Relaxed structures: V7Ge

In V7Ge, every V atom was replaced by Cr, Nb or Ta. Each began in the structure of V7Ge, and the atoms and the lattice relaxed within its symmetry.

V7Ge (Pm-3), relaxed in WC (GPAW):
{"group": "Pm-3", "cell": {"a": 4.725}, "sites": [["Ge", "1b", 0.5, 0.5, 0.5], ["V", "1a", 0, 0, 0], ["V", "6f", 0, 0.5, 0.2444]]}

V7Ge (Pm-3), relaxed in r2SCAN+rVV10 (our DFT code):
{"group": "Pm-3", "cell": {"a": 4.729}, "sites": [["Ge", "1b", 0.5, 0.5, 0.5], ["V", "1a", 0, 0, 0], ["V", "6f", 0, 0.5, 0.2442]]}

V7Ge (Pm-3), relaxed in MS-PBEl (VASP):
{"group": "Pm-3", "cell": {"a": 4.748}, "sites": [["Ge", "1b", 0.5, 0.5, 0.5], ["V", "1a", 0, 0, 0], ["V", "6f", 0, 0.5, 0.2442]]}

V7Ge (Pm-3), relaxed in HSE06 (our DFT code):
{"group": "Pm-3", "cell": {"a": 4.716}, "sites": [["Ge", "1b", 0.5, 0.5, 0.5], ["V", "1a", 0, 0, 0], ["V", "6f", 0, 0.5, 0.2439]]}

Cr7Ge (Pm-3), relaxed in r2SCAN+rVV10 (our DFT code):
{"group": "Pm-3", "cell": {"a": 4.524}, "sites": [["Cr", "1a", 0, 0, 0], ["Cr", "6f", 0, 0.5, 0.2468], ["Ge", "1b", 0.5, 0.5, 0.5]]}

Cr7Ge (Pm-3), relaxed in MS-PBEl (VASP):
{"group": "Pm-3", "cell": {"a": 4.518}, "sites": [["Cr", "1a", 0, 0, 0], ["Cr", "6f", 0, 0.5, 0.2431], ["Ge", "1b", 0.5, 0.5, 0.5]]}

Cr7Ge (Pm-3), relaxed in HSE06 (our DFT code):
{"group": "Pm-3", "cell": {"a": 4.505}, "sites": [["Cr", "1a", 0, 0, 0], ["Cr", "6f", 0, 0.5, 0.2431], ["Ge", "1b", 0.5, 0.5, 0.5]]}

Nb7Ge (Pm-3), relaxed in r2SCAN+rVV10 (our DFT code):
{"group": "Pm-3", "cell": {"a": 5.201}, "sites": [["Ge", "1b", 0.5, 0.5, 0.5], ["Nb", "1a", 0, 0, 0], ["Nb", "6f", 0, 0.5, 0.2466]]}

Nb7Ge (Pm-3), relaxed in MS-PBEl (VASP):
{"group": "Pm-3", "cell": {"a": 5.201}, "sites": [["Ge", "1b", 0.5, 0.5, 0.5], ["Nb", "1a", 0, 0, 0], ["Nb", "6f", 0, 0.5, 0.2469]]}

Nb7Ge (Pm-3), relaxed in HSE06 (our DFT code):
{"group": "Pm-3", "cell": {"a": 5.198}, "sites": [["Ge", "1b", 0.5, 0.5, 0.5], ["Nb", "1a", 0, 0, 0], ["Nb", "6f", 0, 0.5, 0.2457]]}

Ta7Ge (Pm-3), relaxed in PBEsol (our DFT code):
{"group": "Pm-3", "cell": {"a": 5.183}, "sites": [["Ge", "1b", 0.5, 0.5, 0.5], ["Ta", "1a", 0, 0, 0], ["Ta", "6f", 0, 0.5, 0.2476]]}

Ta7Ge (Pm-3), relaxed in WC (GPAW):
{"group": "Pm-3", "cell": {"a": 5.196}, "sites": [["Ge", "1b", 0.5, 0.5, 0.5], ["Ta", "1a", 0, 0, 0], ["Ta", "6f", 0, 0.5, 0.2478]]}

Ta7Ge (Pm-3), relaxed in r2SCAN+rVV10 (our DFT code):
{"group": "Pm-3", "cell": {"a": 5.202}, "sites": [["Ge", "1b", 0.5, 0.5, 0.5], ["Ta", "1a", 0, 0, 0], ["Ta", "6f", 0, 0.5, 0.2473]]}

Ta7Ge (Pm-3), relaxed in MS-PBEl (VASP):
{"group": "Pm-3", "cell": {"a": 5.195}, "sites": [["Ge", "1b", 0.5, 0.5, 0.5], ["Ta", "1a", 0, 0, 0], ["Ta", "6f", 0, 0.5, 0.2476]]}

Ta7Ge (Pm-3), relaxed in HSE06 (our DFT code):
{"group": "Pm-3", "cell": {"a": 5.223}, "sites": [["Ge", "1b", 0.5, 0.5, 0.5], ["Ta", "1a", 0, 0, 0], ["Ta", "6f", 0, 0.5, 0.2465]]}

Ta7Ge (Pm-3), held on the lattice of V7Ge, relaxed in r2SCAN (our DFT code):
{"group": "Pm-3", "cell": {"a": 4.74}, "sites": [["Ge", "1b", 0.5, 0.5, 0.5], ["Ta", "1a", 0, 0, 0], ["Ta", "6f", 0, 0.5, 0.2504]]}

Ta7Ge (Pm-3), held on the lattice of V7Ge, relaxed in PBEsol (our DFT code):
{"group": "Pm-3", "cell": {"a": 4.706}, "sites": [["Ge", "1b", 0.5, 0.5, 0.5], ["Ta", "1a", 0, 0, 0], ["Ta", "6f", 0, 0.5, 0.2508]]}

Ta7Ge (Pm-3), held on the lattice of V7Ge, relaxed in r2SCAN+rVV10 (our DFT code):
{"group": "Pm-3", "cell": {"a": 4.729}, "sites": [["Ge", "1b", 0.5, 0.5, 0.5], ["Ta", "1a", 0, 0, 0], ["Ta", "6f", 0, 0.5, 0.2505]]}

Ta7Ge (Pm-3), held on the lattice of V7Ge, relaxed in MS-PBEl (VASP):
{"group": "Pm-3", "cell": {"a": 4.748}, "sites": [["Ge", "1b", 0.5, 0.5, 0.5], ["Ta", "1a", 0, 0, 0], ["Ta", "6f", 0, 0.5, 0.2506]]}

Ta7Ge (Pm-3), held on the lattice of V7Ge, relaxed in HSE06 (our DFT code):
{"group": "Pm-3", "cell": {"a": 4.716}, "sites": [["Ge", "1b", 0.5, 0.5, 0.5], ["Ta", "1a", 0, 0, 0], ["Ta", "6f", 0, 0.5, 0.2496]]}
